Relaxed surfaces of SnNi2In2 (P-3m1)

Miller indices refer to the conventional cell with roughly a = 4.4 Å, c = 5.3 Å. A slab's termination, or an adsorbate's site, needn't be the most stable one. Unless it was free, the lattice is the bulk crystal's, which may come from another functional.

A (11-20) slab (8 In, 8 Ni and 4 Sn atoms), relaxed in r2SCAN:
20
Lattice="5.3287 0 0 0 7.5765 0 0 0 20.9015" pbc="T T F"
In 1.872 2.568 7.019
In 3.457 5.009 7.019
Sn 0 0 7.09
Ni 4.59 2.499 7.322
Ni 0.738 5.078 7.322
In 3.382 1.271 9.302
In 1.947 6.305 9.302
Ni 0.716 1.224 9.405
Sn 0 3.788 9.365
Ni 4.613 6.352 9.405
Sn 0 0 11.537
Ni 4.613 2.564 11.497
Ni 0.716 5.013 11.497
In 1.947 2.517 11.599
In 3.382 5.059 11.599
Ni 0.738 1.289 13.579
Ni 4.59 6.287 13.579
Sn 0 3.788 13.812
In 3.457 1.221 13.883
In 1.872 6.356 13.883

A (11-20) slab with H added as an adsorbate (1 H, 16 In, 16 Ni and 8 Sn atoms), relaxed in r2SCAN with the first 20 atoms held:
41
Lattice="5.3287 7.5765 0 -5.3287 7.5765 0 0 0 20.9015" pbc="T T F"
Sn 0 0 5.84
In -1.872 5.009 5.769
In 3.457 5.009 5.769
Sn 0 7.577 5.84
In -3.457 10.144 5.769
In 1.872 10.144 5.769
Ni -0.738 2.499 6.072
Ni 0.738 5.078 6.072
Ni -0.738 10.075 6.072
Ni 0.738 12.654 6.072
Sn 0 3.788 8.115
In -3.382 6.305 8.052
In 1.947 6.305 8.052
In -1.947 8.848 8.052
In 3.382 8.848 8.052
Sn 0 11.365 8.115
Ni 0.716 1.224 8.155
Ni -0.716 6.352 8.155
Ni 0.716 8.801 8.155
Ni -0.716 13.929 8.155
Sn 0 0 10.262
Ni -0.725 2.545 10.267
In -1.905 5.031 10.285
Ni 0.736 5.013 10.272
Sn 0 7.577 10.282
Ni -0.736 10.14 10.272
In 1.905 10.122 10.285
Ni 0.725 12.608 10.267
In 3.396 5.071 10.38
In -3.396 10.082 10.38
Ni -0.714 6.263 12.318
Ni 0.714 8.89 12.318
Ni 0.65 1.207 12.399
Ni -0.65 13.946 12.399
Sn 0.026 3.783 12.586
In -3.367 6.21 12.581
In 1.898 6.4 12.638
In -1.898 8.753 12.638
In 3.367 8.943 12.581
Sn -0.026 11.37 12.586
H 0 0 13.316

A (11-20) slab with H added as an adsorbate (1 H, 16 In, 16 Ni and 8 Sn atoms), relaxed in r2SCAN with the first 20 atoms held:
41
Lattice="5.3287 7.5765 0 -5.3287 7.5765 0 0 0 20.9015" pbc="T T F"
Sn 0 0 5.84
In -1.872 5.009 5.769
In 3.457 5.009 5.769
Sn 0 7.577 5.84
In -3.457 10.144 5.769
In 1.872 10.144 5.769
Ni -0.738 2.499 6.072
Ni 0.738 5.078 6.072
Ni -0.738 10.075 6.072
Ni 0.738 12.654 6.072
Sn 0 3.788 8.115
In -3.382 6.305 8.052
In 1.947 6.305 8.052
In -1.947 8.848 8.052
In 3.382 8.848 8.052
Sn 0 11.365 8.115
Ni 0.716 1.224 8.155
Ni -0.716 6.352 8.155
Ni 0.716 8.801 8.155
Ni -0.716 13.929 8.155
Ni -0.731 2.558 10.268
Ni 0.714 5.005 10.253
In -1.944 5.072 10.348
In 3.385 5.057 10.292
Sn -5.294 7.572 10.272
Sn 0.013 7.578 10.31
Ni -0.7 10.119 10.273
In 1.943 10.11 10.301
Ni 0.718 12.594 10.262
In -3.379 10.094 10.366
Ni 0.744 1.283 12.338
Ni -0.75 6.267 12.339
Ni -0.778 13.879 12.318
Ni 0.774 8.984 12.374
Sn -0.009 3.772 12.577
In -3.48 6.34 12.643
In 1.859 6.291 12.598
In 3.487 8.748 12.601
Sn -0.121 11.402 12.554
In -1.866 8.767 12.661
H 1.703 9.395 13.515

A (11-20) slab with CO added as an adsorbate (1 C, 16 In, 16 Ni, 1 O and 8 Sn atoms), relaxed in r2SCAN with the first 20 atoms held:
42
Lattice="5.3287 7.5765 0 -5.3287 7.5765 0 0 0 20.9015" pbc="T T F"
Sn 0 0 5.84
In -1.872 5.009 5.769
In 3.457 5.009 5.769
Sn 0 7.577 5.84
In -3.457 10.144 5.769
In 1.872 10.144 5.769
Ni -0.738 2.499 6.072
Ni 0.738 5.078 6.072
Ni -0.738 10.075 6.072
Ni 0.738 12.654 6.072
Sn 0 3.788 8.115
In -3.382 6.305 8.052
In 1.947 6.305 8.052
In -1.947 8.848 8.052
In 3.382 8.848 8.052
Sn 0 11.365 8.115
Ni 0.716 1.224 8.155
Ni -0.716 6.352 8.155
Ni 0.716 8.801 8.155
Ni -0.716 13.929 8.155
Ni 0.721 5.029 10.243
Ni -0.706 2.549 10.332
In -1.928 5.062 10.278
In 3.379 5.059 10.332
Sn -5.315 7.588 10.309
Sn 0.031 7.576 10.27
Ni -0.743 10.141 10.262
In 1.919 10.124 10.313
Ni 0.722 12.59 10.26
In -3.406 10.084 10.383
Ni -0.762 6.321 12.311
Ni 0.741 8.867 12.324
Ni -0.744 13.839 12.309
Sn -0.079 3.87 12.543
In 3.388 8.801 12.539
Ni 0.693 1.297 12.584
In -3.435 6.233 12.575
In 1.868 6.339 12.648
In -1.853 8.753 12.564
Sn -0.031 11.348 12.585
C 0.767 1.245 14.334
O 0.832 1.203 15.48

A (11-20) slab with CO added as an adsorbate (1 C, 16 In, 16 Ni, 1 O and 8 Sn atoms), relaxed in r2SCAN with the first 20 atoms held:
42
Lattice="5.3287 7.5765 0 -5.3287 7.5765 0 0 0 20.9015" pbc="T T F"
Sn 0 0 5.84
In -1.872 5.009 5.769
In 3.457 5.009 5.769
Sn 0 7.577 5.84
In -3.457 10.144 5.769
In 1.872 10.144 5.769
Ni -0.738 2.499 6.072
Ni 0.738 5.078 6.072
Ni -0.738 10.075 6.072
Ni 0.738 12.654 6.072
Sn 0 3.788 8.115
In -3.382 6.305 8.052
In 1.947 6.305 8.052
In -1.947 8.848 8.052
In 3.382 8.848 8.052
Sn 0 11.365 8.115
Ni 0.716 1.224 8.155
Ni -0.716 6.352 8.155
Ni 0.716 8.801 8.155
Ni -0.716 13.929 8.155
In -1.877 5.017 10.237
In 1.878 10.136 10.239
Ni -0.724 2.537 10.292
Ni 0.755 5.005 10.298
Sn -5.327 7.576 10.283
Sn 0.002 7.576 10.275
Ni -0.753 10.147 10.3
Ni 0.726 12.614 10.292
In 3.405 5.081 10.39
In -3.403 10.072 10.39
Ni -0.673 6.255 12.311
Ni 0.679 8.892 12.314
Ni 0.534 1.184 12.501
Ni -0.525 13.968 12.503
Sn 0.093 3.805 12.62
In -3.253 5.966 12.617
In 1.955 6.481 12.645
In -1.951 8.667 12.642
In 3.261 9.177 12.611
Sn -0.089 11.343 12.622
C -5.323 7.577 13.878
O -5.321 7.579 15.051
